Relaxed structures from a DFT study of interstitial H at the coherent twin boundary on (111) in BP (F-43m)

They can include metastable forms and reference structures, such as a clean host or a free molecule. Learned potentials proposed many of the starting structures, and made any amorphous part.

A guest at one site (B168HP168, charge +1), relaxed in r2SCAN:
337
Lattice="9.6231 -5.5559 0 0 11.1118 0 0 0 36.7155" pbc="T T T"
P 4.809 -2.775 1.92
P 8.018 -2.776 1.92
P 0 0.001 1.92
P 3.211 0.002 1.919
P 6.416 0.001 1.924
P 1.606 2.78 1.92
P 4.815 2.781 1.92
P 8.019 2.776 1.919
P 0 5.552 1.918
P 3.208 5.557 1.924
P 6.413 5.558 1.919
P 1.605 8.332 1.919
B 6.411 -3.701 2.57
B 1.607 -0.926 2.569
B 4.812 -0.925 2.58
B 8.019 -0.925 2.579
B 0 1.855 2.571
B 3.213 1.855 2.57
B 6.416 1.853 2.579
B 1.604 4.631 2.579
B 4.812 4.631 2.58
B 8.017 4.63 2.569
B 0 7.401 2.565
B 3.208 7.408 2.579
P 6.405 -3.697 4.529
P 1.611 -0.928 4.527
P 4.812 -0.924 4.545
P 8.018 -0.925 4.544
P 0 1.86 4.531
P 3.219 1.859 4.528
P 6.416 1.852 4.544
P 1.605 4.631 4.544
P 4.812 4.632 4.545
P 8.013 4.628 4.527
P 0 7.392 4.522
P 3.207 7.408 4.544
B 0 9.243 5.144
B 8.008 -4.622 5.163
B 3.209 -1.852 5.201
B 6.415 -1.85 5.202
B 1.616 0.934 5.163
B 4.812 0.927 5.202
B 8.019 0.927 5.201
B 0 3.707 5.201
B 3.208 3.706 5.202
B 6.415 3.704 5.201
B 1.604 6.483 5.201
B 4.811 6.483 5.202
P 7.984 -4.607 7.123
P 1.64 0.949 7.123
P 0 9.216 7.093
P 3.21 -1.851 7.166
P 6.414 -1.848 7.168
P 4.813 0.929 7.168
P 8.02 0.928 7.168
P 0 3.709 7.166
P 3.209 3.708 7.168
P 6.414 3.705 7.166
P 1.603 6.484 7.168
P 4.81 6.485 7.168
B 0 0.007 7.475
B 4.812 -2.776 7.83
B 8.023 -2.772 7.828
B 3.208 -0.003 7.828
B 6.416 0.003 7.83
B 1.601 2.784 7.828
B 4.811 2.78 7.83
B 8.02 2.786 7.826
B 0 5.56 7.83
B 3.208 5.559 7.83
B 6.415 5.553 7.828
B 1.604 8.342 7.826
H 0.003 10.797 8.735
P 4.813 -2.777 9.82
P 8.023 -2.77 9.82
P 3.211 -0.005 9.822
P 6.416 0.003 9.82
P 1.601 2.786 9.82
P 4.811 2.779 9.82
P 8.018 2.785 9.825
P 0 5.56 9.82
P 3.208 5.559 9.82
P 6.413 5.551 9.822
P 1.606 8.341 9.825
P 0 0.004 10.168
B 7.987 -4.609 10.52
B 3.21 -1.852 10.487
B 6.415 -1.85 10.485
B 1.636 0.947 10.521
B 4.811 0.929 10.485
B 8.021 0.929 10.486
B 0 3.709 10.487
B 3.208 3.706 10.485
B 6.414 3.704 10.487
B 1.602 6.485 10.486
B 4.812 6.485 10.485
B 0 9.222 10.557
P 6.415 -1.85 12.45
P 3.209 3.706 12.45
P 8.008 -4.624 12.493
P 3.21 -1.853 12.452
P 1.616 0.932 12.493
P 4.814 0.926 12.45
P 8.019 0.924 12.452
P 0 3.707 12.451
P 6.414 3.703 12.452
P 1.605 6.48 12.452
P 4.809 6.482 12.45
P 0 9.236 12.511
B 6.402 -3.697 13.117
B 4.812 -0.925 13.105
B 8.018 -0.927 13.106
B 0 1.859 13.119
B 3.222 1.859 13.117
B 6.417 1.851 13.106
B 1.605 4.629 13.106
B 4.812 4.631 13.105
B 8.014 4.625 13.123
B 0 7.386 13.128
B 3.207 7.407 13.106
B 1.61 10.181 13.123
P 6.412 -3.703 15.08
P 1.608 -0.928 15.084
P 4.812 -0.926 15.072
P 8.019 -0.927 15.072
P 0 1.854 15.082
P 3.212 1.853 15.08
P 6.416 1.851 15.072
P 1.605 4.629 15.072
P 4.811 4.63 15.072
P 8.016 4.628 15.084
P 0 7.399 15.086
P 3.208 7.407 15.072
B 4.809 -2.777 15.727
B 8.017 -2.777 15.728
B 0 -0.001 15.728
B 3.211 0 15.729
B 6.416 -0.001 15.724
B 1.606 2.779 15.728
B 4.815 2.779 15.727
B 8.019 2.774 15.729
B 0 5.549 15.731
B 3.208 5.555 15.724
B 6.412 5.556 15.729
B 1.605 8.33 15.729
P 4.811 -2.778 17.691
P 8.019 -2.778 17.692
P 0 -0.001 17.692
P 3.21 0 17.692
P 6.416 -0.001 17.689
P 1.605 2.778 17.692
P 4.813 2.778 17.691
P 8.019 2.776 17.693
P 0 5.553 17.693
P 3.208 5.555 17.689
P 6.414 5.556 17.692
P 1.605 8.332 17.693
B 8.019 -4.63 18.342
B 3.208 -1.852 18.343
B 6.415 -1.852 18.342
B 1.605 0.926 18.342
B 4.813 0.926 18.343
B 8.019 0.924 18.343
B 0 3.702 18.344
B 3.209 3.704 18.342
B 6.416 3.703 18.343
B 1.604 6.48 18.343
B 4.811 6.482 18.343
B 0 9.259 18.342
P 8.019 -4.63 20.306
P 3.208 -1.852 20.307
P 6.415 -1.852 20.306
P 1.604 0.925 20.306
P 4.812 0.926 20.306
P 8.019 0.925 20.306
P 0 3.703 20.307
P 3.208 3.704 20.306
P 6.416 3.703 20.307
P 1.604 6.481 20.306
P 4.811 6.482 20.306
P 0 9.259 20.306
B 6.415 -3.704 20.957
B 1.604 -0.927 20.958
B 4.812 -0.926 20.958
B 8.019 -0.927 20.958
B 0 1.851 20.958
B 3.208 1.852 20.957
B 6.416 1.851 20.958
B 1.604 4.629 20.958
B 4.812 4.63 20.958
B 8.02 4.629 20.958
B 0 7.407 20.957
B 3.208 7.407 20.958
P 6.416 -3.704 22.92
P 1.604 -0.926 22.921
P 4.812 -0.926 22.921
P 8.02 -0.927 22.921
P 0 1.851 22.921
P 3.208 1.852 22.92
P 6.416 1.852 22.921
P 1.604 4.629 22.921
P 4.812 4.63 22.921
P 8.02 4.63 22.921
P 0 7.407 22.92
P 3.208 7.407 22.921
B 4.812 -2.778 23.572
B 8.019 -2.779 23.572
B 0 -0.001 23.573
B 3.208 0 23.572
B 6.416 0 23.573
B 1.604 2.777 23.572
B 4.812 2.778 23.572
B 8.02 2.777 23.572
B 0 5.555 23.572
B 3.208 5.555 23.573
B 6.416 5.556 23.572
B 1.604 8.333 23.572
P 4.812 -2.778 25.534
P 8.02 -2.778 25.534
P 0 0 25.534
P 3.208 0 25.534
P 6.416 0 25.534
P 1.604 2.778 25.534
P 4.812 2.778 25.534
P 8.02 2.778 25.534
P 0 5.556 25.534
P 3.208 5.556 25.534
P 6.416 5.556 25.534
P 1.604 8.334 25.534
B 8.019 -4.63 26.188
B 3.208 -1.852 26.188
B 6.416 -1.852 26.188
B 1.604 0.926 26.188
B 4.812 0.926 26.188
B 8.02 0.926 26.188
B 0 3.704 26.188
B 3.208 3.704 26.188
B 6.416 3.704 26.188
B 1.604 6.482 26.188
B 4.812 6.482 26.188
B 0 9.26 26.188
P 8.019 -4.63 28.173
P 3.208 -1.852 28.173
P 6.416 -1.852 28.173
P 1.604 0.926 28.173
P 4.812 0.926 28.173
P 8.019 0.926 28.173
P 0 3.704 28.173
P 3.208 3.704 28.173
P 6.416 3.704 28.173
P 1.604 6.482 28.173
P 4.812 6.482 28.173
P 0 9.26 28.173
B 4.812 -2.778 28.831
B 8.02 -2.778 28.831
B 0 0 28.831
B 3.208 0 28.831
B 6.416 0 28.831
B 1.604 2.778 28.831
B 4.812 2.778 28.831
B 8.02 2.778 28.831
B 0 5.556 28.831
B 3.208 5.556 28.831
B 6.416 5.556 28.831
B 1.604 8.334 28.831
P 4.812 -2.778 30.791
P 8.019 -2.778 30.791
P 0 0 30.79
P 3.208 0 30.791
P 6.416 0 30.79
P 1.604 2.778 30.791
P 4.812 2.778 30.791
P 8.02 2.778 30.791
P 0 5.556 30.791
P 3.208 5.556 30.79
P 6.416 5.556 30.791
P 1.604 8.334 30.791
B 6.416 -3.704 31.444
B 1.604 -0.926 31.443
B 4.812 -0.926 31.443
B 8.019 -0.926 31.443
B 0 1.852 31.443
B 3.208 1.852 31.444
B 6.416 1.852 31.443
B 1.604 4.63 31.443
B 4.812 4.63 31.443
B 8.02 4.63 31.443
B 0 7.408 31.444
B 3.208 7.408 31.443
P 6.415 -3.704 33.406
P 1.604 -0.926 33.405
P 4.812 -0.926 33.405
P 8.019 -0.926 33.405
P 0 1.852 33.405
P 3.208 1.852 33.406
P 6.416 1.852 33.405
P 1.604 4.63 33.405
P 4.812 4.63 33.405
P 8.02 4.63 33.405
P 0 7.408 33.406
P 3.208 7.408 33.405
B 8.019 -4.629 34.059
B 3.208 -1.851 34.058
B 6.415 -1.851 34.059
B 1.604 0.926 34.059
B 4.812 0.927 34.059
B 8.019 0.926 34.059
B 0 3.704 34.058
B 3.208 3.705 34.059
B 6.416 3.704 34.058
B 1.604 6.482 34.059
B 4.811 6.482 34.059
B 0 9.26 34.059
P 8.019 -4.629 36.021
P 3.208 -1.851 36.019
P 6.415 -1.851 36.021
P 1.605 0.927 36.021
P 4.813 0.927 36.021
P 8.019 0.925 36.021
P 0 3.703 36.019
P 3.209 3.705 36.021
P 6.416 3.705 36.019
P 1.604 6.481 36.021
P 4.811 6.483 36.021
P 0 9.26 36.021
B 4.81 -2.776 36.674
B 8.019 -2.777 36.674
B 0 0.001 36.674
B 3.209 0.001 36.673
B 6.416 0.001 36.677
B 1.605 2.779 36.674
B 4.813 2.779 36.674
B 8.019 2.778 36.673
B 0 5.554 36.673
B 3.208 5.556 36.677
B 6.414 5.557 36.673
B 1.605 8.334 36.673

A guest at one site (B168HP168, charge +1), relaxed in r2SCAN:
337
Lattice="9.6231 -5.5559 0 0 11.1118 0 0 0 36.7155" pbc="T T T"
P 4.823 -2.772 1.931
P 8.031 -2.772 1.93
P 0.012 0.005 1.93
P 3.219 0.004 1.932
P 6.426 0.005 1.932
P 1.614 2.782 1.932
P 4.823 2.781 1.932
P 8.031 2.783 1.931
P 0.01 5.561 1.932
P 3.217 5.563 1.932
P 6.431 5.563 1.929
P 1.615 8.339 1.932
B 6.428 -3.697 2.585
B 1.615 -0.921 2.588
B 4.823 -0.921 2.588
B 8.031 -0.921 2.588
B 0.01 1.857 2.587
B 3.217 1.857 2.588
B 6.428 1.857 2.588
B 1.614 4.634 2.588
B 4.825 4.636 2.576
B 8.033 4.635 2.585
B 0.011 7.413 2.588
B 3.219 7.414 2.588
P 6.432 -3.692 4.547
P 8.039 4.637 4.547
P 4.849 4.65 4.538
P 1.616 -0.923 4.551
P 4.823 -0.922 4.55
P 8.029 -0.919 4.551
P 3.221 1.847 4.552
P 0.008 1.855 4.55
P 6.431 1.856 4.551
P 1.607 4.642 4.552
P 0.011 7.414 4.55
P 3.22 7.417 4.551
B 8.029 -4.626 5.211
B 3.22 -1.844 5.211
B 6.426 -1.844 5.21
B 1.609 0.932 5.208
B 4.826 0.93 5.208
B 8.034 0.93 5.211
B 0.009 3.703 5.208
B 3.222 3.711 5.169
B 6.442 3.709 5.204
B 1.616 6.491 5.208
B 4.83 6.5 5.204
B 0.014 9.263 5.21
P 3.489 3.865 7.062
P 8.029 -4.626 7.175
P 3.216 -1.843 7.175
P 6.413 -1.837 7.173
P 9.578 -1.841 7.171
P 1.592 0.879 7.171
P 4.823 0.931 7.167
P 8.032 0.927 7.175
P 6.479 3.717 7.166
P 1.615 6.487 7.167
P 4.856 6.528 7.166
P 0.013 9.248 7.173
B 7.995 -2.776 7.842
B 4.821 -2.75 7.84
B 3.217 0.01 7.844
B 6.426 0.009 7.837
B 4.891 2.783 7.826
B 8.049 2.77 7.84
B 9.614 5.532 7.842
B 0.014 5.556 7.844
B 3.253 5.62 7.827
B 6.434 5.565 7.836
B 1.618 8.336 7.837
B 1.344 2.627 7.94
H 2.457 3.268 7.931
P 8.001 -2.78 9.832
P 3.206 -0.002 9.831
P 6.414 -0.003 9.824
P 9.622 -0.003 9.831
P 4.812 2.779 9.817
P 8.018 2.771 9.827
P 9.614 5.539 9.832
P 3.21 5.554 9.817
P 6.417 5.555 9.825
P 1.602 8.332 9.824
P 4.806 8.334 9.827
P 1.541 2.74 9.896
B 6.405 -1.853 10.49
B 9.589 -1.849 10.512
B 1.591 0.893 10.512
B 4.81 0.925 10.48
B 8.016 0.921 10.487
B 3.19 3.692 10.46
B 6.413 3.704 10.483
B 9.618 3.693 10.49
B 1.604 6.479 10.48
B 4.812 6.478 10.483
B 8.015 6.478 10.489
B 3.203 9.257 10.487
P 4.809 0.925 12.445
P 8.015 0.922 12.45
P 3.198 3.697 12.438
P 6.412 3.701 12.446
P 1.603 6.478 12.445
P 4.808 6.478 12.446
P 3.204 9.256 12.45
P 6.409 -1.854 12.451
P 9.608 -1.853 12.467
P 1.597 0.911 12.467
P 9.619 3.697 12.451
P 8.015 6.478 12.451
B 9.616 -3.709 13.108
B 4.806 -0.928 13.101
B 8.008 -0.927 13.11
B 3.203 1.846 13.099
B 6.412 1.85 13.1
B 9.62 1.846 13.101
B 1.598 4.626 13.099
B 4.805 4.625 13.093
B 8.015 4.625 13.101
B 3.205 7.404 13.1
B 6.411 7.404 13.101
B 1.599 10.174 13.11
P 9.618 -3.708 15.071
P 4.808 -0.928 15.066
P 8.013 -0.928 15.072
P 3.205 1.849 15.066
P 6.412 1.849 15.066
P 9.621 1.847 15.066
P 1.601 4.626 15.066
P 4.806 4.625 15.062
P 8.015 4.626 15.066
P 3.205 7.404 15.066
P 6.411 7.404 15.066
P 1.6 10.179 15.072
B 8.014 -2.781 15.721
B 3.204 -0.003 15.719
B 6.41 -0.002 15.721
B 9.62 -0.004 15.719
B 1.601 2.775 15.718
B 4.808 2.775 15.718
B 8.016 2.774 15.718
B 3.205 5.552 15.718
B 6.411 5.552 15.716
B 9.619 5.551 15.721
B 1.601 8.328 15.721
B 4.808 8.331 15.718
P 8.016 -2.781 17.685
P 3.206 -0.002 17.684
P 6.412 -0.002 17.685
P 9.621 -0.003 17.684
P 1.602 2.775 17.683
P 4.809 2.776 17.683
P 8.017 2.775 17.683
P 3.206 5.553 17.683
P 6.412 5.553 17.682
P 9.621 5.553 17.685
P 1.602 8.33 17.685
P 4.809 8.332 17.683
B 6.413 -1.854 18.336
B 9.621 -1.855 18.336
B 1.602 0.923 18.336
B 4.809 0.924 18.337
B 8.017 0.923 18.336
B 3.206 3.701 18.336
B 6.413 3.701 18.335
B 9.621 3.701 18.336
B 1.602 6.479 18.337
B 4.81 6.479 18.335
B 8.016 6.479 18.336
B 3.206 9.257 18.336
P 6.415 -1.854 20.301
P 1.603 0.924 20.301
P 4.811 0.925 20.301
P 8.019 0.924 20.3
P -0.001 3.702 20.301
P 3.207 3.702 20.3
P 6.415 3.702 20.3
P 1.604 6.48 20.301
P 4.811 6.48 20.3
P 8.018 6.48 20.3
P -0.001 9.258 20.301
P 3.207 9.258 20.3
B 4.811 -0.927 20.953
B 8.019 -0.928 20.953
B -0.001 1.85 20.953
B 3.207 1.85 20.953
B 6.415 1.85 20.953
B 1.604 4.628 20.953
B 4.811 4.628 20.953
B 8.019 4.628 20.953
B 0 7.406 20.953
B 3.207 7.406 20.953
B 6.415 7.406 20.953
B 1.603 10.184 20.953
P 6.416 -3.705 22.917
P 1.605 -0.927 22.917
P 4.813 -0.927 22.917
P 8.02 -0.927 22.917
P 0.001 1.851 22.917
P 3.209 1.851 22.917
P 6.417 1.851 22.917
P 1.605 4.629 22.917
P 4.813 4.629 22.917
P 8.02 4.629 22.917
P 0.001 7.407 22.917
P 3.209 7.407 22.917
B 4.813 -2.779 23.57
B 8.02 -2.779 23.57
B 0.001 -0.001 23.57
B 3.209 -0.001 23.57
B 6.417 -0.001 23.57
B 1.605 2.777 23.57
B 4.813 2.777 23.57
B 8.021 2.777 23.57
B 0.001 5.555 23.57
B 3.209 5.555 23.57
B 6.417 5.555 23.57
B 1.605 8.333 23.57
P 4.814 -2.778 25.533
P 8.022 -2.778 25.533
P 0.003 0 25.533
P 3.21 0 25.533
P 6.418 0 25.533
P 1.607 2.778 25.533
P 4.814 2.778 25.533
P 8.022 2.778 25.533
P 0.003 5.556 25.533
P 3.21 5.556 25.533
P 6.418 5.556 25.533
P 1.607 8.334 25.533
B 8.022 -4.63 26.188
B 3.211 -1.852 26.188
B 6.418 -1.852 26.188
B 1.607 0.926 26.188
B 4.814 0.926 26.188
B 8.022 0.926 26.188
B 0.003 3.704 26.188
B 3.211 3.704 26.188
B 6.418 3.704 26.188
B 1.607 6.482 26.188
B 4.814 6.482 26.188
B 0.003 9.26 26.188
P 8.024 -4.629 28.175
P 3.212 -1.851 28.175
P 6.42 -1.851 28.175
P 1.608 0.927 28.175
P 4.816 0.927 28.175
P 8.024 0.927 28.175
P 0.004 3.705 28.175
P 3.212 3.705 28.175
P 6.42 3.705 28.175
P 1.608 6.483 28.175
P 4.816 6.483 28.175
P 0.005 9.261 28.175
B 4.816 -2.777 28.834
B 8.024 -2.777 28.834
B 0.005 0.001 28.834
B 3.213 0.001 28.834
B 6.42 0.001 28.834
B 1.609 2.779 28.834
B 4.817 2.779 28.834
B 8.024 2.779 28.834
B 0.005 5.557 28.834
B 3.213 5.557 28.834
B 6.42 5.557 28.834
B 1.609 8.335 28.834
P 4.818 -2.776 30.794
P 8.025 -2.776 30.794
P 0.006 0.002 30.794
P 3.214 0.002 30.794
P 6.422 0.002 30.794
P 1.61 2.78 30.794
P 4.818 2.78 30.794
P 8.025 2.78 30.794
P 0.006 5.558 30.794
P 3.214 5.558 30.794
P 6.422 5.558 30.794
P 1.61 8.336 30.794
B 6.422 -3.702 31.448
B 1.61 -0.924 31.448
B 4.818 -0.924 31.448
B 8.026 -0.924 31.448
B 0.007 1.854 31.448
B 3.214 1.854 31.448
B 6.422 1.854 31.448
B 1.611 4.632 31.448
B 4.818 4.632 31.448
B 8.026 4.632 31.448
B 0.007 7.41 31.448
B 3.214 7.41 31.448
P 6.423 -3.701 33.411
P 1.612 -0.923 33.411
P 4.819 -0.923 33.411
P 8.027 -0.923 33.411
P 0.008 1.855 33.411
P 3.216 1.855 33.411
P 6.423 1.855 33.411
P 1.612 4.633 33.411
P 4.819 4.633 33.411
P 8.027 4.633 33.411
P 0.008 7.411 33.411
P 3.215 7.411 33.411
B 8.028 -4.627 34.065
B 3.216 -1.848 34.066
B 6.424 -1.849 34.066
B 1.612 0.93 34.066
B 4.82 0.929 34.066
B 8.028 0.929 34.066
B 0.008 3.707 34.066
B 3.216 3.707 34.066
B 6.424 3.707 34.066
B 1.612 6.485 34.066
B 4.82 6.485 34.066
B 0.008 9.263 34.066
P 8.029 -4.626 36.028
P 3.217 -1.848 36.029
P 6.425 -1.848 36.029
P 1.614 0.93 36.028
P 4.821 0.93 36.029
P 8.029 0.93 36.029
P 0.01 3.708 36.028
P 3.217 3.708 36.029
P 6.425 3.708 36.029
P 1.613 6.486 36.029
P 4.821 6.486 36.029
P 0.01 9.264 36.029
B 4.821 -2.773 36.684
B 8.03 -2.773 36.683
B 0.01 0.004 36.683
B 3.217 0.005 36.684
B 6.425 0.004 36.684
B 1.614 2.782 36.684
B 4.821 2.782 36.684
B 8.029 2.782 36.684
B 0.01 5.56 36.684
B 3.217 5.56 36.684
B 6.426 5.56 36.682
B 1.614 8.338 36.684

A guest at one site (B168HP168, charge +1), relaxed in r2SCAN:
337
Lattice="9.6231 -5.5559 0 0 11.1118 0 0 0 36.7155" pbc="T T T"
P 4.816 -2.781 1.927
P 8.021 -2.78 1.923
P 3.213 -0.006 1.922
P 6.417 -0.001 1.923
P 1.608 2.776 1.923
P 4.819 2.776 1.922
P 8.023 2.775 1.927
P 0.002 5.555 1.923
P 3.214 5.555 1.922
P 6.424 5.556 1.921
P 1.608 8.327 1.921
P 0.004 11.107 1.922
B 6.42 -3.706 2.582
B 4.816 -0.929 2.583
B 8.02 -0.926 2.573
B 0.002 1.849 2.573
B 3.215 1.848 2.571
B 6.42 1.85 2.583
B 1.607 4.63 2.573
B 4.822 4.631 2.569
B 8.024 4.627 2.582
B 0.004 7.405 2.582
B 3.212 7.405 2.582
B 1.608 10.177 2.569
P 6.419 -3.705 4.548
P 9.621 -3.71 4.532
P 4.815 -0.929 4.547
P 8.013 -0.923 4.533
P 3.218 1.846 4.529
P 6.42 1.85 4.547
P 1.608 4.635 4.532
P 4.829 4.635 4.526
P 8.024 4.627 4.547
P 0.003 7.405 4.548
P 3.213 7.405 4.547
P 1.608 10.168 4.526
B 3.212 -1.855 5.204
B 6.419 -1.854 5.205
B 9.617 -1.848 5.168
B 1.608 0.906 5.153
B 4.816 0.923 5.203
B 8.023 0.924 5.205
B 3.227 3.711 5.154
B 6.42 3.702 5.204
B 1.608 6.481 5.204
B 4.816 6.48 5.204
B 8.022 6.479 5.204
B 0.004 9.257 5.204
P 9.591 -1.834 7.131
P 1.605 0.88 7.106
P 3.248 3.726 7.107
P 3.21 -1.854 7.171
P 6.416 -1.853 7.171
P 4.816 0.923 7.169
P 8.02 0.925 7.171
P 6.418 3.703 7.171
P 1.607 6.483 7.169
P 4.815 6.481 7.171
P 8.019 6.478 7.169
P 0.003 9.257 7.171
B 1.606 2.777 7.466
B 4.814 -2.779 7.833
B 8.02 -2.785 7.831
B 0.001 0.003 7.83
B 3.211 0.003 7.83
B 6.419 -0.002 7.833
B 4.81 2.773 7.83
B 8.022 2.777 7.833
B 0.007 5.559 7.831
B 3.206 5.554 7.83
B 6.417 5.554 7.834
B 1.607 8.334 7.834
H 1.836 2.64 8.739
P 4.814 -2.78 9.823
P 8.018 -2.787 9.823
P -0.001 0.002 9.826
P 3.214 0.002 9.827
P 6.42 -0.002 9.823
P 4.813 2.771 9.827
P 8.022 2.777 9.823
P 0.007 5.561 9.823
P 3.206 5.556 9.826
P 6.417 5.553 9.823
P 1.607 8.334 9.823
P 1.609 2.775 10.178
B 3.21 -1.853 10.489
B 6.419 -1.853 10.488
B 9.595 -1.836 10.517
B 1.606 0.885 10.548
B 4.817 0.923 10.491
B 8.022 0.924 10.488
B 3.245 3.723 10.548
B 6.417 3.703 10.489
B 1.608 6.483 10.49
B 4.815 6.478 10.489
B 8.02 6.478 10.49
B 0.005 9.259 10.489
P 6.418 -1.855 12.453
P 9.619 -1.85 12.493
P 1.609 0.902 12.509
P 4.818 0.922 12.456
P 8.023 0.925 12.453
P 3.231 3.711 12.508
P 6.423 3.701 12.454
P 1.609 6.482 12.455
P 4.818 6.481 12.454
P 8.022 6.478 12.455
P 0.004 9.255 12.454
P 3.214 9.255 12.454
B 6.421 -3.705 13.109
B 4.816 -0.929 13.109
B 8.012 -0.922 13.118
B -0.001 1.844 13.124
B 3.219 1.845 13.127
B 6.42 1.85 13.109
B 1.61 4.634 13.124
B 4.834 4.637 13.128
B 8.026 4.626 13.109
B 0.004 7.404 13.109
B 3.214 7.404 13.109
B 1.609 10.163 13.128
P 6.421 -3.707 15.075
P 4.817 -0.93 15.075
P 8.022 -0.928 15.082
P 0.002 1.848 15.087
P 3.217 1.847 15.088
P 6.421 1.849 15.075
P 1.609 4.63 15.087
P 4.823 4.63 15.087
P 8.025 4.626 15.076
P 0.005 7.405 15.075
P 3.214 7.405 15.076
P 1.609 10.176 15.088
B 4.817 -2.781 15.728
B 8.022 -2.78 15.732
B 3.214 -0.007 15.733
B 6.418 -0.002 15.73
B 1.609 2.775 15.732
B 4.82 2.776 15.733
B 8.025 2.775 15.728
B 0.003 5.555 15.732
B 3.215 5.555 15.732
B 6.425 5.555 15.733
B 1.609 8.325 15.733
B 0.005 11.106 15.732
P 4.817 -2.781 17.693
P 8.023 -2.781 17.696
P 3.214 -0.005 17.696
P 6.42 -0.003 17.694
P 1.609 2.775 17.696
P 4.819 2.775 17.696
P 8.025 2.775 17.693
P 0.004 5.554 17.696
P 3.214 5.554 17.696
P 6.423 5.554 17.696
P 1.609 8.328 17.696
P 0.005 11.108 17.696
B 8.025 -4.633 18.347
B 6.42 -1.855 18.346
B 1.609 0.922 18.346
B 4.817 0.923 18.347
B 8.024 0.923 18.346
B 0.005 3.701 18.346
B 3.214 3.701 18.346
B 6.422 3.701 18.346
B 1.609 6.478 18.347
B 4.818 6.479 18.346
B 0.005 9.255 18.346
B 3.213 9.255 18.346
P 8.025 -4.633 20.31
P 3.213 -1.856 20.31
P 6.42 -1.855 20.309
P 1.609 0.923 20.309
P 4.817 0.923 20.31
P 8.024 0.923 20.309
P 0.005 3.701 20.309
P 3.213 3.701 20.309
P 6.421 3.701 20.31
P 1.609 6.478 20.31
P 4.817 6.479 20.309
P 0.005 9.256 20.309
B 6.421 -3.707 20.961
B 1.609 -0.93 20.961
B 4.817 -0.929 20.961
B 8.024 -0.929 20.961
B 0.005 1.849 20.961
B 3.213 1.849 20.961
B 6.421 1.849 20.961
B 1.609 4.626 20.961
B 4.817 4.627 20.961
B 8.025 4.627 20.961
B 0.005 7.404 20.961
B 3.213 7.404 20.961
P 6.421 -3.707 22.924
P 1.609 -0.929 22.924
P 4.817 -0.929 22.924
P 8.024 -0.929 22.924
P 0.005 1.849 22.924
P 3.213 1.849 22.924
P 6.421 1.849 22.924
P 1.609 4.627 22.924
P 4.817 4.627 22.924
P 8.025 4.627 22.924
P 0.005 7.405 22.924
P 3.213 7.405 22.924
B 4.817 -2.781 23.576
B 8.024 -2.781 23.576
B 0.005 -0.003 23.576
B 3.213 -0.003 23.576
B 6.42 -0.003 23.576
B 1.609 2.775 23.576
B 4.817 2.775 23.576
B 8.024 2.775 23.576
B 0.005 5.553 23.576
B 3.213 5.553 23.576
B 6.421 5.553 23.576
B 1.609 8.331 23.576
P 4.817 -2.781 25.537
P 8.024 -2.781 25.537
P 0.005 -0.003 25.537
P 3.213 -0.003 25.537
P 6.421 -0.003 25.537
P 1.609 2.775 25.537
P 4.817 2.775 25.537
P 8.024 2.775 25.537
P 0.005 5.553 25.537
P 3.213 5.553 25.537
P 6.421 5.553 25.537
P 1.609 8.331 25.537
B 8.024 -4.633 26.191
B 3.213 -1.855 26.191
B 6.42 -1.855 26.191
B 1.609 0.923 26.191
B 4.817 0.923 26.191
B 8.024 0.923 26.191
B 0.005 3.701 26.191
B 3.213 3.701 26.191
B 6.42 3.701 26.191
B 1.609 6.479 26.191
B 4.817 6.479 26.191
B 0.005 9.257 26.191
P 8.024 -4.633 28.176
P 3.213 -1.855 28.176
P 6.42 -1.855 28.176
P 1.609 0.923 28.176
P 4.816 0.923 28.176
P 8.024 0.923 28.176
P 0.005 3.701 28.176
P 3.213 3.701 28.176
P 6.42 3.701 28.176
P 1.609 6.479 28.176
P 4.816 6.479 28.176
P 0.005 9.257 28.176
B 4.816 -2.781 28.834
B 8.024 -2.781 28.834
B 0.005 -0.003 28.834
B 3.213 -0.003 28.834
B 6.42 -0.003 28.834
B 1.609 2.775 28.834
B 4.816 2.775 28.834
B 8.024 2.775 28.834
B 0.005 5.553 28.834
B 3.213 5.553 28.834
B 6.42 5.553 28.834
B 1.609 8.331 28.834
P 4.816 -2.781 30.793
P 8.024 -2.781 30.794
P 0.005 -0.003 30.794
P 3.212 -0.003 30.794
P 6.42 -0.003 30.794
P 1.609 2.775 30.793
P 4.816 2.775 30.794
P 8.024 2.775 30.793
P 0.005 5.553 30.794
P 3.212 5.553 30.794
P 6.42 5.553 30.794
P 1.609 8.331 30.794
B 6.42 -3.707 31.446
B 1.609 -0.929 31.447
B 4.816 -0.929 31.446
B 8.024 -0.929 31.447
B 0.005 1.849 31.446
B 3.212 1.849 31.446
B 6.42 1.849 31.446
B 1.609 4.627 31.446
B 4.816 4.627 31.447
B 8.024 4.627 31.446
B 0.005 7.405 31.446
B 3.213 7.405 31.446
P 6.42 -3.707 33.408
P 1.608 -0.929 33.409
P 4.816 -0.929 33.408
P 8.024 -0.929 33.409
P 0.005 1.849 33.408
P 3.212 1.849 33.408
P 6.42 1.849 33.408
P 1.608 4.627 33.408
P 4.816 4.627 33.409
P 8.024 4.627 33.408
P 0.004 7.405 33.408
P 3.212 7.405 33.408
B 8.024 -4.632 34.061
B 3.212 -1.855 34.062
B 6.42 -1.855 34.062
B 1.608 0.923 34.062
B 4.816 0.923 34.061
B 8.024 0.924 34.062
B 0.005 3.701 34.062
B 3.212 3.701 34.062
B 6.421 3.701 34.062
B 1.608 6.479 34.061
B 4.817 6.48 34.062
B 0.005 9.257 34.062
P 8.024 -4.632 36.022
P 6.419 -1.854 36.024
P 1.608 0.923 36.024
P 4.816 0.923 36.022
P 8.023 0.924 36.024
P 0.004 3.702 36.024
P 3.213 3.701 36.024
P 6.421 3.702 36.023
P 1.608 6.478 36.022
P 4.817 6.48 36.024
P 0.004 9.256 36.024
P 3.212 9.256 36.023
B 4.816 -2.781 36.679
B 8.023 -2.78 36.677
B 3.213 -0.004 36.676
B 6.418 -0.002 36.677
B 1.608 2.775 36.677
B 4.817 2.775 36.676
B 8.024 2.775 36.679
B 0.004 5.554 36.677
B 3.213 5.554 36.676
B 6.422 5.555 36.676
B 1.608 8.329 36.676
B 0.004 11.108 36.676
